Relaxed point defects in Ag3AsSe4 (Pmn21)

Each is one defect in a periodic cell, named by the atoms that it adds and removes. Nearby atoms may have rearranged, and its site needn't be the most stable one. Unless it was free, the lattice is the bulk crystal's, which may come from another functional.

Ti in place of one Ag atom (Ag17As6Se24Ti, charge +1), loosely relaxed in r2SCAN+rVV10:
48
Lattice="0 7.4079 -6.6659 7.9753 0 -6.6659 -7.9753 -7.4079 -6.6659" pbc="T T T"
As 0.031 -1.497 -16.993
Ti 1.698 2.322 -16.708
Se -0.096 0.695 -15.837
Ag -2.446 -2.378 -14.224
Ag 5.801 5.1 -13.762
As -3.961 1.511 -13.653
Ag -5.292 -2.106 -13.546
Ag 1.978 -1.89 -13.52
As 4.02 1.339 -13.473
Se -1.972 2.733 -13.171
Se -1.913 -4.771 -13.142
Ag 0.245 -6.302 -12.853
Ag 0.212 1.329 -12.909
Se -3.407 -0.581 -12.665
Se -0.378 -1.189 -12.635
Se 2.368 2.644 -12.405
Se 1.804 -4.349 -12.268
Ag -1.77 2.253 -10.666
Ag -1.599 -5.116 -10.518
Ag 6.051 2.08 -10.45
As -0.092 -1.387 -10.27
Ag -4.244 -1.214 -10.098
Se 5.952 4.766 -10.059
Ag 1.233 2.069 -10.036
Se -2.032 -2.619 -9.712
Ag 3.655 -1.242 -9.675
Ag 3.634 6.118 -9.604
Se -6.188 -2.755 -9.375
Se -4.139 1.328 -9.398
Se -3.891 -6.147 -9.342
Se 3.768 1.349 -9.267
Se 1.584 4.622 -9.294
Se -0.615 0.618 -9.058
Se 1.788 -3.019 -8.942
Ag -2.11 -2.068 -7.192
As 4.103 1.425 -6.926
Ag 2.739 -2.212 -6.557
Ag 0.365 1.097 -6.428
Se -1.947 2.486 -6.369
Se 2.318 2.718 -6.054
Se 0.263 5.948 -6.008
Se 0.182 -1.464 -5.909
Se -3.876 -0.789 -5.816
Se 4.483 -0.546 -5.695
As -0.132 -1.425 -3.57
Ag 1.692 2.038 -3.537
Se -2.085 -2.625 -3.005
Se -0.217 0.637 -2.454

Ti in place of one Ag atom (Ag17As6Se24Ti, charge -1), loosely relaxed in r2SCAN+rVV10:
48
Lattice="0 7.4079 -6.6659 7.9753 0 -6.6659 -7.9753 -7.4079 -6.6659" pbc="T T T"
As -0.333 -1.464 -16.802
Se 0.283 1.588 -16.286
Ag -2.542 -2.511 -13.845
Ag 2.108 -1.877 -13.759
As 4.096 0.895 -13.776
Ag 5.731 4.935 -13.691
Ag 0.334 0.645 -13.588
As -3.768 1.379 -13.628
Se -1.705 2.438 -13.245
Ag 2.724 4.764 -13.184
Se -1.913 -4.957 -12.794
Se 2.284 2.207 -12.8
Se -0.203 -1.709 -12.553
Ag 0.373 -6.499 -12.483
Se -3.689 -0.597 -12.362
Ti 1.812 -4.346 -10.655
Ag -1.632 2.441 -10.686
Ag 6.592 1.827 -10.572
Ag -5.472 0.055 -10.38
Ag 1.819 1.744 -10.265
Ag -2.125 -4.706 -10.185
As -0.414 -1.259 -10.166
Ag -6.209 -5.155 -10.144
Ag 3.618 -0.98 -9.75
Se -4.157 2.422 -9.76
Se 6.01 4.289 -9.664
Se -6.152 -2.416 -9.568
Ag 3.858 5.755 -9.557
Se -2.433 -2.212 -9.498
Se -3.885 -6.417 -9.259
Se 1.684 4.431 -9.284
Se 1.514 -2.366 -9.138
Se -0.364 0.852 -9.14
Se 4.136 1.453 -9.099
Ag -1.958 -2.28 -6.931
Ag 2.516 5.254 -6.835
As 4.109 1.323 -6.744
Se -5.828 -4.645 -6.47
Ag 0.215 1.058 -6.314
Se -2.083 2.339 -6.328
Se 2.261 2.646 -6.022
Se 0.038 5.713 -5.859
Se 0.292 -1.525 -5.806
Se -3.864 -1.013 -5.691
Se 4.284 -0.764 -5.631
As 0.028 -1.499 -3.437
Se -2.033 -2.525 -2.961
Se 0.124 0.556 -2.313

Ti in place of one Ag atom (Ag17As6Se24Ti, atomic moments summing to 0.7 μB), loosely relaxed in r2SCAN+rVV10:
48
Lattice="0 7.4079 -6.6659 7.9753 0 -6.6659 -7.9753 -7.4079 -6.6659" pbc="T T T"
Ag 2.213 2.615 -17.101
As -0.14 -1.496 -16.497
Se -0.054 1.427 -16.319
Ag -2.169 -2.111 -13.925
Ag 2.549 -2.058 -13.819
Ag 5.705 5.176 -13.726
As -3.992 1.391 -13.627
As 4.13 1.449 -13.605
Se -1.986 2.634 -13.152
Se -1.831 -4.739 -13.059
Ag 0.198 1.16 -13.087
Se 2.253 2.751 -12.913
Se 0.127 -1.393 -12.639
Se -3.75 -0.658 -12.472
Se 4.135 -0.585 -12.413
Se -7.882 -1.16 -12.302
Ti -0.019 -6.12 -11.985
Ag -1.518 2.192 -10.665
Ag 6.416 1.94 -10.509
Ag 1.608 2.052 -10.48
Ag -2.232 -4.723 -10.412
As -0.155 -1.342 -10.259
Ag -4.72 -1.027 -9.844
Se 5.935 4.465 -9.722
Se -2.23 -2.264 -9.641
Ag 3.7 -1.19 -9.564
Se -2.142 4.676 -9.64
Ag 3.759 5.877 -9.587
Se -6.269 -3.01 -9.426
Se -3.991 -6.34 -9.306
Se -3.844 1.346 -9.319
Se 1.595 4.504 -9.272
Se 1.579 -2.598 -9.199
Se 3.96 1.404 -9.245
Se -0.109 0.699 -9.112
Ag -2.251 -2.185 -7.034
As 4.115 1.42 -6.898
Ag 2.381 5.309 -6.895
Ag 2.575 -2.021 -6.79
Se -6.237 -4.771 -6.297
Se -1.85 2.577 -6.345
Ag 0.337 1.017 -6.227
Se 2.323 2.674 -5.995
Se 0.083 -1.549 -5.829
Se 4.321 -0.576 -5.625
Ag 1.543 1.815 -3.567
As -0.157 -1.575 -3.47
Se -0.211 0.428 -2.283

Ti in place of one Ag atom (Ag17As6Se24Ti, charge +2, atomic moments summing to 0.8 μB), loosely relaxed in r2SCAN+rVV10:
48
Lattice="0 7.4079 -6.6659 7.9753 0 -6.6659 -7.9753 -7.4079 -6.6659" pbc="T T T"
Ag 2.101 2.456 -16.961
As -0.153 -1.488 -16.946
Se -0.032 0.911 -16.363
Ag -2.195 -2.101 -13.905
Ag 5.563 5.139 -13.856
Ag 2.58 -2.003 -13.669
As -3.875 1.359 -13.582
As 4.16 1.465 -13.54
Se -1.943 2.619 -13.156
Se -1.762 -4.77 -13.113
Ag 0.283 1.122 -12.906
Se 2.304 2.765 -12.776
Se 0.134 -1.45 -12.629
Se -3.677 -0.622 -12.355
Ti 0.091 -6.141 -12.173
Ag -1.562 2.167 -10.626
Ag -2.111 -5.055 -10.474
Ag 6.199 2.097 -10.463
Ag 1.458 2.087 -10.361
As -0.135 -1.438 -10.254
Se 5.838 4.737 -9.766
Se -2.146 -2.554 -9.719
Ag 3.553 6.045 -9.661
Ag -4.418 -1.201 -9.636
Ag 3.645 -1.157 -9.56
Se -6.386 -2.816 -9.354
Se -4.142 -6.174 -9.246
Se 1.566 -2.675 -9.16
Se -3.848 1.304 -9.231
Se 3.857 1.457 -9.232
Se 1.506 4.555 -9.245
Se -0.214 0.595 -9.079
Ag -2.293 -2.169 -7.142
As 4.112 1.431 -6.903
Ag 2.584 5.301 -6.94
Ag 2.555 -2.019 -6.721
Se -1.831 2.633 -6.344
Se -5.924 -4.757 -6.211
Ag 0.389 1.126 -6.25
Se 0.139 6.277 -6.022
Se 0.074 -1.453 -5.861
Se 2.421 2.747 -5.905
Se -3.703 -0.561 -5.684
Se 4.384 -0.565 -5.653
As -0.219 -1.507 -3.519
Ag 1.413 1.982 -3.525
Se -2.197 -2.706 -3.088
Se -0.34 0.512 -2.338

Fe in place of one Ag atom (Ag17As6FeSe24, charge +1, atomic moments summing to 3.7 μB), relaxed in r2SCAN+rVV10:
48
Lattice="0 7.4079 -6.6659 7.9753 0 -6.6659 -7.9753 -7.4079 -6.6659" pbc="T T T"
As -0.127 -1.362 -16.873
Ag 1.518 1.987 -16.936
Se -0.254 0.612 -15.632
Ag -2.018 -2.353 -13.847
Ag 5.693 5.146 -13.717
Ag 2.265 -2.304 -13.554
As -3.898 1.399 -13.599
As 4.065 1.421 -13.588
Ag -5.515 -2.034 -13.55
Fe 0.127 -6.374 -13.39
Se -1.751 -4.892 -12.968
Se -2.068 2.761 -13.006
Ag 0.188 1.39 -12.802
Se 0.067 -1.231 -12.561
Se 2.371 2.779 -12.626
Se 4.083 -0.674 -12.541
Se -3.605 -0.647 -12.529
Ag -1.586 2.212 -10.496
Ag 6.254 2.194 -10.533
Ag -1.703 -5.163 -10.366
As -0.137 -1.458 -10.222
Ag 1.484 2.019 -10.19
Ag -4.303 -0.969 -9.885
Ag 3.66 -1.159 -9.755
Se 5.923 4.765 -9.757
Se -2.127 -2.593 -9.706
Ag 3.679 6.184 -9.625
Se -6.245 -2.644 -9.482
Se 1.665 -2.797 -9.44
Se -4.047 -6.041 -9.275
Se 3.972 1.421 -9.272
Se -4.029 1.563 -9.279
Se 1.663 4.609 -9.302
Se -0.288 0.549 -9.008
Ag -2.115 -2.059 -7.155
Ag 2.521 -2.114 -7.062
As 4.158 1.41 -6.925
Se -1.89 2.566 -6.419
Se -5.968 -4.924 -6.174
Ag 0.371 1.179 -6.172
Se 2.424 2.773 -6.073
Se 0.072 6.169 -5.951
Se 0.145 -1.415 -5.846
Se 4.162 -0.614 -5.75
Ag 1.567 2.224 -3.622
As -0.108 -1.5 -3.501
Se -2.086 -2.619 -2.969
Se -0.156 0.685 -2.454

Fe in place of one Ag atom (Ag17As6FeSe24, charge +3, atomic moments summing to 3.7 μB), relaxed in r2SCAN+rVV10:
48
Lattice="0 7.4079 -6.6659 7.9753 0 -6.6659 -7.9753 -7.4079 -6.6659" pbc="T T T"
Ag 1.49 1.992 -16.969
As -0.066 -1.371 -16.866
Se -0.195 0.59 -15.601
Ag -2.095 -2.321 -13.867
Ag 5.72 5.203 -13.692
Ag 2.219 -2.241 -13.582
As -3.92 1.394 -13.587
As 4.016 1.444 -13.588
Fe 0.108 -6.366 -13.376
Se -1.776 -4.899 -12.952
Se -2.12 2.759 -12.94
Ag 0.15 1.386 -12.775
Se 0.003 -1.247 -12.55
Se 2.315 2.806 -12.638
Se -3.61 -0.684 -12.497
Se 4.003 -0.662 -12.509
Ag 6.317 2.166 -10.584
Ag -1.614 2.176 -10.453
Ag -1.634 -5.244 -10.377
As -0.108 -1.449 -10.197
Ag 1.521 1.986 -10.226
Ag -4.148 -1.037 -9.811
Se 5.982 4.738 -9.752
Ag 3.739 -1.14 -9.693
Ag 3.763 6.185 -9.658
Se -2.047 -2.665 -9.642
Se -2.05 4.771 -9.583
Se 1.742 -2.775 -9.517
Se -6.178 -2.658 -9.496
Se 1.723 4.628 -9.37
Se -4 -6.048 -9.277
Se 4.001 1.431 -9.297
Se -4.063 1.522 -9.292
Se -0.253 0.558 -8.984
Ag 2.33 -2.06 -7.094
Ag -2.26 -2.048 -7.143
Ag 2.46 5.412 -6.972
As 4.144 1.411 -6.935
Se -1.935 2.579 -6.447
Se -5.975 -4.924 -6.182
Ag 0.338 1.23 -6.132
Se 2.418 2.788 -6.109
Se 0.091 6.165 -5.954
Se 0.03 -1.364 -5.837
Se 4.065 -0.656 -5.799
Ag 1.628 2.199 -3.656
As -0.103 -1.479 -3.478
Se -0.117 0.711 -2.448

Fe in place of one Ag atom (Ag17As6FeSe24, charge -1), loosely relaxed in r2SCAN+rVV10:
48
Lattice="0 7.4079 -6.6659 7.9753 0 -6.6659 -7.9753 -7.4079 -6.6659" pbc="T T T"
As -0.129 -1.358 -16.89
Se 0.277 1.487 -16.147
Ag -2.567 -2.496 -14.197
As 4.106 1.176 -13.661
Ag 5.84 5.016 -13.676
Ag -5.407 -2.121 -13.566
Ag 1.933 -1.743 -13.622
As -3.98 1.552 -13.553
Ag 0.308 0.934 -13.507
Ag 2.748 4.989 -13.281
Se -1.856 2.552 -13.14
Se -1.91 -4.816 -12.963
Ag 0.337 -6.325 -12.824
Se -3.515 -0.616 -12.666
Se 2.31 2.434 -12.687
Se -0.416 -1.386 -12.627
Se 1.82 -4.24 -12.443
Ag -1.886 2.328 -10.577
Ag 6.528 2.058 -10.448
Ag -1.974 -4.875 -10.329
Fe 1.885 -4.689 -10.277
As -0.212 -1.311 -10.214
Ag -4.507 -0.954 -10.179
Ag 1.68 1.875 -10.167
Se 5.931 4.614 -10.016
Ag 3.652 -1.133 -9.791
Se -4.285 1.625 -9.655
Se -2.214 -2.335 -9.56
Se -2.05 4.807 -9.605
Ag 3.719 6.095 -9.616
Se -6.255 -2.68 -9.424
Se 1.702 4.511 -9.354
Se -4.003 -6.13 -9.249
Se 1.753 -2.757 -9.165
Se 4.079 1.378 -9.233
Se -0.405 0.777 -9.129
Ag -2.034 -2.245 -6.981
As 4.139 1.383 -6.869
Ag 0.287 1.057 -6.315
Se -1.955 2.442 -6.295
Se 2.296 2.678 -6.101
Se 0.245 -1.507 -5.858
Se 0.184 5.91 -5.935
Se -3.885 -0.882 -5.782
Se 4.387 -0.644 -5.683
Ag 1.582 2.134 -3.609
As -0.037 -1.524 -3.501
Se -0.044 0.527 -2.329

Fe in place of one Ag atom (Ag17As6FeSe24, atomic moments summing to 3 μB), loosely relaxed in r2SCAN+rVV10:
48
Lattice="0 7.4079 -6.6659 7.9753 0 -6.6659 -7.9753 -7.4079 -6.6659" pbc="T T T"
As -0.136 -1.378 -16.858
Ag 1.48 1.942 -16.938
Se -0.272 0.587 -15.588
Ag -1.993 -2.343 -13.812
Ag 5.616 5.124 -13.768
Ag 2.261 -2.298 -13.554
As -3.954 1.415 -13.596
As 4.097 1.413 -13.579
Fe 0.084 -6.353 -13.316
Se -2.088 2.759 -12.999
Se -1.732 -4.844 -12.934
Ag 0.198 1.462 -12.794
Se 0.08 -1.173 -12.56
Se -3.659 -0.68 -12.583
Se 2.415 2.79 -12.626
Ag -1.591 2.182 -10.5
Ag 6.31 2.17 -10.501
Ag -1.657 -5.152 -10.342
As -0.121 -1.45 -10.229
Ag 1.503 2.045 -10.189
Ag -4.315 -0.939 -9.934
Se -2.118 -2.571 -9.72
Ag 3.714 -1.185 -9.728
Se -2.055 4.747 -9.66
Se 5.917 4.753 -9.718
Ag 3.686 6.229 -9.676
Se 1.678 -2.808 -9.477
Se -6.227 -2.643 -9.479
Se -4.033 -5.998 -9.292
Se 3.981 1.401 -9.269
Se -4.036 1.578 -9.272
Se 1.688 4.623 -9.345
Se -0.259 0.557 -9.016
Ag -2.098 -2.065 -7.175
Ag 2.566 -2.122 -7.126
As 4.164 1.441 -6.912
Ag 2.341 5.413 -6.912
Se -1.851 2.537 -6.397
Se -6.06 -4.899 -6.153
Ag 0.398 1.078 -6.173
Se 2.377 2.76 -6.084
Se 0.171 -1.513 -5.892
Se -3.87 -0.686 -5.877
Se -0.002 6.154 -5.932
Se 4.149 -0.609 -5.758
Ag 1.544 2.208 -3.618
As -0.097 -1.475 -3.524
Se -0.126 0.705 -2.333

Fe in place of one Ag atom (Ag17As6FeSe24, charge +2, atomic moments summing to 4.5 μB), relaxed in r2SCAN+rVV10:
48
Lattice="0 7.4079 -6.6659 7.9753 0 -6.6659 -7.9753 -7.4079 -6.6659" pbc="T T T"
As -0.026 -1.392 -16.944
Fe 1.869 2.277 -16.891
Se 0.051 0.832 -16.015
Ag -2.337 -2.219 -13.84
Ag 5.652 5.269 -13.842
Ag 2.498 -2.064 -13.623
As -3.845 1.43 -13.487
As 4.024 1.454 -13.521
Ag 0.201 0.996 -13.17
Ag 0.195 -6.316 -13.081
Se -1.935 -4.764 -13.04
Se -1.901 2.629 -12.985
Se 2.175 2.675 -12.716
Se 0.049 -1.554 -12.626
Se -3.737 -0.649 -12.375
Se 4.214 -0.609 -12.378
Ag -1.894 -5.222 -10.452
Ag 6.226 2.271 -10.478
Ag -1.554 2.159 -10.445
As -0.15 -1.536 -10.269
Ag 1.48 2.013 -10.224
Se -2.103 -2.674 -9.658
Ag -4.279 -1.13 -9.653
Se -2.041 4.726 -9.696
Se 5.943 4.903 -9.724
Ag 3.668 6.278 -9.661
Ag 3.73 -1.213 -9.583
Se -6.273 -2.745 -9.377
Se 1.692 4.632 -9.43
Se 1.685 -2.849 -9.327
Se 3.925 1.402 -9.273
Se -4.052 1.473 -9.32
Se -4.104 -5.973 -9.167
Se -0.22 0.475 -9.037
Ag -2.234 -2.186 -7.103
Ag 2.487 5.405 -7.052
As 4.072 1.471 -6.918
Ag 2.559 -2.168 -6.816
Se -2.004 2.685 -6.376
Ag 0.213 1.25 -6.231
Se 2.298 2.799 -6.077
Se -5.755 -4.747 -5.953
Se 0.091 5.924 -5.971
Se 0.081 -1.373 -5.944
Se 4.237 -0.559 -5.724
Ag 1.472 2.084 -3.675
As -0.11 -1.455 -3.599
Se -0.261 0.607 -2.475

Fe in place of one Ag atom (Ag17As6FeSe24, charge -2, atomic moments summing to 1.4 μB), relaxed in r2SCAN+rVV10:
48
Lattice="0 7.4079 -6.6659 7.9753 0 -6.6659 -7.9753 -7.4079 -6.6659" pbc="T T T"
Se -0.01 -0.936 -19.139
Ag 1.462 1.99 -16.917
As -0.043 -1.376 -16.764
Se -0.216 0.613 -15.494
Ag -2.052 -2.218 -13.814
As -4.062 1.273 -13.689
Ag 2.209 -2.208 -13.586
Ag 6.227 4.767 -13.574
As 4.124 1.43 -13.514
Se -2.228 2.684 -13.063
Fe 0.033 -6.028 -12.948
Se -1.83 -4.681 -12.894
Se 2.447 2.947 -12.775
Se -4.022 -0.95 -12.745
Ag 0.198 1.661 -12.75
Se 0.019 -1.012 -12.649
Ag -1.736 2.317 -10.544
Ag -1.529 -5.21 -10.394
As -0.064 -1.373 -10.343
Ag 1.722 2.303 -10.295
Ag 6.445 2.123 -10.239
Ag 3.748 6.376 -10.12
Ag -4.184 -0.892 -10.045
Ag 3.927 -1.106 -9.757
Se 1.805 -2.675 -9.694
Se -2.022 -2.513 -9.735
Se 5.984 4.785 -9.703
Se -6.091 -2.634 -9.489
Se -1.899 4.793 -9.507
Se -3.992 -5.898 -9.413
Se 1.813 4.815 -9.371
Se -0.083 0.726 -9.292
Se 4.033 1.467 -9.191
Se -4.003 1.574 -9.235
Ag 2.363 -1.838 -7.302
Ag -2.059 -1.972 -7.208
As 3.968 1.469 -6.802
Ag 1.899 4.895 -6.757
Ag 0.208 0.185 -6.675
Se -1.688 2.211 -6.2
Se -6.034 -4.763 -6.081
Se 4.316 -0.757 -6.069
Se 1.7 2.355 -6.118
Se 0.14 -2.282 -5.892
Se -3.88 -0.718 -5.886
As -0.018 -1.315 -3.556
Ag 1.473 2.117 -3.534
Se -0.036 0.732 -1.953

Fe in place of one Ag atom (Ag17As6FeSe24, charge -3), loosely relaxed in r2SCAN+rVV10:
48
Lattice="0 7.4079 -6.6659 7.9753 0 -6.6659 -7.9753 -7.4079 -6.6659" pbc="T T T"
Se 0.03 -0.88 -19.125
Ag 1.336 2.049 -16.986
As -0.076 -1.333 -16.741
Se -0.223 0.635 -15.449
Ag -2.026 -2.371 -13.789
As -4.138 1.249 -13.668
Ag 2.128 -2.167 -13.551
As 4.298 1.496 -13.602
Ag 6.287 4.772 -13.619
Se -2.28 2.646 -13.1
Fe -0.032 -6.07 -12.904
Se -1.839 -4.769 -12.794
Se 1.703 -4.76 -12.817
Se -4.009 -1.01 -12.831
Se 2.509 2.87 -12.81
Ag 0.182 1.73 -12.711
Se -0.047 -0.986 -12.61
Se 4.041 -0.662 -12.6
Ag -1.849 2.281 -10.557
Ag -1.61 -5.158 -10.259
As -0.082 -1.351 -10.301
Ag 1.793 2.328 -10.317
Ag -4.199 -0.88 -10.164
Ag 6.508 2.08 -10.213
Ag 3.744 6.346 -10.176
Ag 3.913 -1.116 -9.817
Se 1.785 -2.656 -9.663
Se -2.048 -2.484 -9.692
Se 5.981 4.784 -9.691
Se -6.122 -2.57 -9.471
Se -1.933 4.787 -9.538
Se -4.022 -5.948 -9.389
Se 1.761 4.85 -9.443
Se -0.081 0.787 -9.315
Se -4.13 1.574 -9.332
Se 4.083 1.439 -9.191
Ag -2.106 -1.96 -7.164
Ag 2.417 -1.938 -7.211
Ag 0.28 0.042 -6.793
As 3.983 1.455 -6.8
Ag 1.874 4.908 -6.832
Se 4.402 -0.773 -6.109
Se -1.177 2.312 -6.149
Se 1.438 2.45 -6.003
Se 0.098 -2.353 -5.897
As -0.088 -1.271 -3.653
Ag 1.475 2.167 -3.419
Se -0.015 0.786 -1.797
